Relaxed crystal structures

Al2Mo3N6 (P63/mcm), relaxed in r2SCAN:
{"group": "P6_3/mcm", "cell": {"a": 4.93, "c": 10.085}, "sites": [["Mo", "6g", 0.3252, 0, 0.25], ["Al", "4d", "1/3", "2/3", 0], ["N", "12k", 0.6484, 0, 0.1204]]}

Al2TaMo2N6 (Cmcm), relaxed in r2SCAN:
{"group": "Cmcm", "cell": {"a": 8.672, "b": 5.009, "c": 10.021}, "sites": [["Ta", "4c", 0, 0.3164, 0.25], ["Mo", "8g", 0.1593, 0.8346, 0.25], ["Al", "8e", 0.3319, 0, 0], ["N", "8f", 0, 0.6472, 0.1212], ["N", "16h", 0.1781, 0.1735, 0.1205]]}

Al3Mo7N12 (P312), relaxed in r2SCAN:
{"group": "P312", "cell": {"a": 4.965, "c": 10.252}, "sites": [["Mo", "6l", 0.3259, 0.0005, 0.2461], ["Mo", "1f", "2/3", "1/3", 0.5], ["Al", "1d", "1/3", "2/3", 0.5], ["Al", "1c", "1/3", "2/3", 0], ["Al", "1e", "2/3", "1/3", 0], ["N", "6l", 0.6475, -0.0003, 0.1184], ["N", "6l", 0.6458, 0.986, 0.3721]]}

AlMo4N6 (P-31m), relaxed in r2SCAN:
{"group": "P-31m", "cell": {"a": 4.913, "c": 10.566}, "sites": [["Mo", "6k", 0.3263, 0, 0.2395], ["Mo", "2d", "1/3", "2/3", 0.5], ["Al", "2c", "1/3", "2/3", 0], ["N", "6k", 0.6507, 0, 0.1151], ["N", "6k", 0.6595, 0, 0.3618]]}

Al3TiMo6N12 (P312), relaxed in r2SCAN:
{"group": "P312", "cell": {"a": 4.952, "c": 10.143}, "sites": [["Mo", "6l", 0.3242, 0.0004, 0.2496], ["Ti", "1f", "2/3", "1/3", 0.5], ["Al", "1d", "1/3", "2/3", 0.5], ["Al", "1c", "1/3", "2/3", 0], ["Al", "1e", "2/3", "1/3", 0], ["N", "6l", 0.6467, -0.0004, 0.1199], ["N", "6l", 0.6483, 0.9919, 0.3782]]}

Al4Mo5ReN12 (Amm2), relaxed in r2SCAN:
{"group": "Amm2", "cell": {"a": 10.145, "b": 8.511, "c": 4.926}, "sites": [["Re", "2a", 0, 0, 0.3214], ["Mo", "4d", 0, 0.1604, 0.8399], ["Mo", "2b", 0.5, 0, 0.6751], ["Mo", "4e", 0.5, 0.1621, 0.1615], ["Al", "8f", 0.2526, 0.333, -0.0003], ["N", "4c", 0.1298, 0, 0.642], ["N", "8f", 0.1292, 0.1755, 0.1799], ["N", "4c", 0.3705, 0, 0.3509], ["N", "8f", 0.37, 0.1758, 0.8235]]}

Al4W5ReN12 (Amm2), relaxed in r2SCAN:
{"group": "Amm2", "cell": {"a": 10.181, "b": 8.529, "c": 4.93}, "sites": [["Re", "2a", 0, 0, 0.3246], ["W", "4d", 0, 0.1596, 0.8428], ["W", "2b", 0.5, 0, 0.6748], ["W", "4e", 0.5, 0.1622, 0.1615], ["Al", "8f", 0.2519, 0.3333, -0.0008], ["N", "4c", 0.1303, 0, 0.6464], ["N", "8f", 0.1293, 0.1774, 0.1802], ["N", "4c", 0.3701, 0, 0.3506], ["N", "8f", 0.3699, 0.1757, 0.8235]]}

Al6Mo8ReN18 (Amm2), relaxed in r2SCAN:
{"group": "Amm2", "cell": {"a": 30.329, "b": 8.537, "c": 4.925}, "sites": [["Mo", "2a", 0, 0, 0.318], ["Re", "4d", 0, 0.1544, 0.846], ["Mo", "4c", 0.1673, 0, 0.6759], ["Mo", "8f", 0.1674, 0.1625, 0.1634], ["Mo", "4c", 0.3337, 0, 0.3262], ["Mo", "8f", 0.3337, 0.1626, 0.8384], ["Mo", "2b", 0.5, 0, 0.6757], ["Mo", "4e", 0.5, 0.1626, 0.1635], ["Al", "8f", 0.0846, 0.3334, 0.0004], ["Al", "8f", 0.2506, 0.3334, 0.0009], ["Al", "8f", 0.4169, 0.3334, 0.0009], ["N", "4c", 0.0436, 0, 0.6446], ["N", "8f", 0.0434, 0.183, 0.18], ["N", "4c", 0.1239, 0, 0.3516], ["N", "8f", 0.1241, 0.1753, 0.8257], ["N", "4c", 0.2105, 0, 0.3525], ["N", "8f", 0.2105, 0.1758, 0.8251], ["N", "4c", 0.2906, 0, 0.6495], ["N", "8f", 0.2906, 0.1758, 0.1767], ["N", "4c", 0.3768, 0, 0.6495], ["N", "8f", 0.3768, 0.1758, 0.1767], ["N", "4c", 0.4569, 0, 0.3524], ["N", "8f", 0.4569, 0.1758, 0.8251]]}

Al4Mo5ReN12 (P-62m), relaxed in r2SCAN:
{"group": "P-62m", "cell": {"a": 4.928, "c": 30.335}, "sites": [["Re", "3f", 0.3071, 0, 0], ["Mo", "6i", 0.6749, 0, 0.1673], ["Mo", "6i", 0.325, 0, 0.3337], ["Mo", "3g", 0.675, 0, 0.5], ["Al", "4h", "1/3", "2/3", 0.0848], ["Al", "4h", "1/3", "2/3", 0.2508], ["Al", "4h", "1/3", "2/3", 0.4169], ["N", "6i", 0.6358, 0, 0.0435], ["N", "6i", 0.3502, 0, 0.124], ["N", "6i", 0.3515, 0, 0.2104], ["N", "6i", 0.6484, 0, 0.2905], ["N", "6i", 0.6484, 0, 0.3768], ["N", "6i", 0.3516, 0, 0.4569]]}

Al4Mo5ReN12 (Amm2), relaxed in PBEsol:
{"group": "Amm2", "cell": {"a": 10.14, "b": 8.475, "c": 4.904}, "sites": [["Re", "2a", 0, 0, 0.3214], ["Mo", "4d", 0, 0.161, 0.8394], ["Mo", "2b", 0.5, 0, 0.6749], ["Mo", "4e", 0.5, 0.1622, 0.1618], ["Al", "8f", 0.253, 0.333, 0], ["N", "4c", 0.1293, 0, 0.6439], ["N", "8f", 0.1289, 0.1743, 0.1786], ["N", "4c", 0.371, 0, 0.3488], ["N", "8f", 0.3706, 0.1747, 0.8248]]}

Al8Mo11ReN24 (Amm2), relaxed in PBEsol:
{"group": "Amm2", "cell": {"a": 20.203, "b": 8.49, "c": 4.907}, "sites": [["Re", "2a", 0, 0, 0.322], ["Mo", "4d", 0, 0.1611, 0.8397], ["Mo", "4c", 0.2506, 0, 0.6747], ["Mo", "8f", 0.2506, 0.1625, 0.1622], ["Mo", "2b", 0.5, 0, 0.3251], ["Mo", "4e", 0.5, 0.1627, 0.8371], ["Al", "8f", 0.127, 0.333, 0.0001], ["Al", "8f", 0.3755, 0.3333, -0.0002], ["N", "4c", 0.0648, 0, 0.6442], ["N", "8f", 0.0646, 0.1743, 0.1789], ["N", "4c", 0.186, 0, 0.3488], ["N", "8f", 0.1858, 0.1746, 0.8251], ["N", "4c", 0.3151, 0, 0.3495], ["N", "8f", 0.315, 0.1748, 0.8249], ["N", "4c", 0.4356, 0, 0.6503], ["N", "8f", 0.4356, 0.1747, 0.1745]]}

Al8Mo11ReN24 (Amm2), relaxed in r2SCAN:
{"group": "Amm2", "cell": {"a": 20.23, "b": 8.525, "c": 4.928}, "sites": [["Re", "2a", 0, 0, 0.3225], ["Mo", "4d", 0, 0.1603, 0.8404], ["Mo", "4c", 0.2505, 0, 0.6749], ["Mo", "8f", 0.2505, 0.1623, 0.1621], ["Mo", "2b", 0.5, 0, 0.3247], ["Mo", "4e", 0.5, 0.1626, 0.8371], ["Al", "8f", 0.1267, 0.333, 0], ["Al", "8f", 0.3754, 0.3333, -0.0003], ["N", "4c", 0.0651, 0, 0.6427], ["N", "8f", 0.0647, 0.1755, 0.1805], ["N", "4c", 0.1856, 0, 0.3509], ["N", "8f", 0.1854, 0.1757, 0.8239], ["N", "4c", 0.3152, 0, 0.3515], ["N", "8f", 0.3152, 0.1758, 0.8238], ["N", "4c", 0.4353, 0, 0.6481], ["N", "8f", 0.4353, 0.1757, 0.1754]]}

Al8Mo11ReN24 (C2), relaxed in r2SCAN:
{"group": "C2", "cell": {"a": 8.522, "b": 4.919, "c": 20.26, "beta": 90.03}, "sites": [["Re", "2a", 0, 0.34, 0], ["Mo", "4c", 0.1702, 0.8294, 0], ["Mo", "4c", -0.0003, 0.6619, 0.2505], ["Mo", "4c", 0.1688, 0.1688, 0.2505], ["Mo", "4c", 0.8308, 0.1692, 0.2505], ["Mo", "2b", 0, 0.3378, 0.5], ["Mo", "4c", 0.1689, 0.8311, 0.5], ["Al", "4c", -0.0004, -0.0006, 0.1267], ["Al", "4c", 0.6664, 0.0002, 0.1268], ["Al", "4c", -0.0001, 0, 0.3754], ["Al", "4c", 0.3332, 0, 0.3754], ["N", "4c", 0.3369, 0.6507, 0.0646], ["N", "4c", 0.5082, 0.1736, 0.0648], ["N", "4c", 0.1558, 0.1743, 0.065], ["N", "4c", 0.3335, 0.3484, 0.1852], ["N", "4c", 0.5068, 0.8251, 0.1855], ["N", "4c", 0.1586, 0.8265, 0.1853], ["N", "4c", 0.6657, 0.3484, 0.3153], ["N", "4c", 0.841, 0.8269, 0.3153], ["N", "4c", 0.4926, 0.8247, 0.3153], ["N", "4c", 0.666, 0.6517, 0.4352], ["N", "4c", 0.841, 0.1733, 0.4352], ["N", "4c", 0.4927, 0.175, 0.4352]]}

Al8Mo11ReN24 (Pmm2), relaxed in r2SCAN:
{"group": "Pmm2", "cell": {"a": 10.126, "b": 8.521, "c": 4.925}, "sites": [["Re", "1a", 0, 0, 0.3196], ["Mo", "1b", 0, 0.5, 0.8249], ["Mo", "2g", 0, 0.1621, 0.8379], ["Mo", "2g", 0, 0.6625, 0.3378], ["Mo", "1c", 0.5, 0, 0.6753], ["Mo", "1d", 0.5, 0.5, 0.175], ["Mo", "2h", 0.5, 0.1622, 0.1616], ["Mo", "2h", 0.5, 0.6622, 0.6616], ["Al", "4i", 0.2515, 0.3339, -0.0011], ["Al", "4i", 0.2522, 0.8327, 0.5002], ["N", "2e", 0.1291, 0, 0.6416], ["N", "2f", 0.1297, 0.5, 0.1483], ["N", "4i", 0.1291, 0.1738, 0.1771], ["N", "4i", 0.1296, 0.6767, 0.6764], ["N", "2e", 0.3703, 0, 0.3512], ["N", "2f", 0.3702, 0.5, 0.851], ["N", "4i", 0.3701, 0.1758, 0.824], ["N", "4i", 0.37, 0.6759, 0.3231]]}
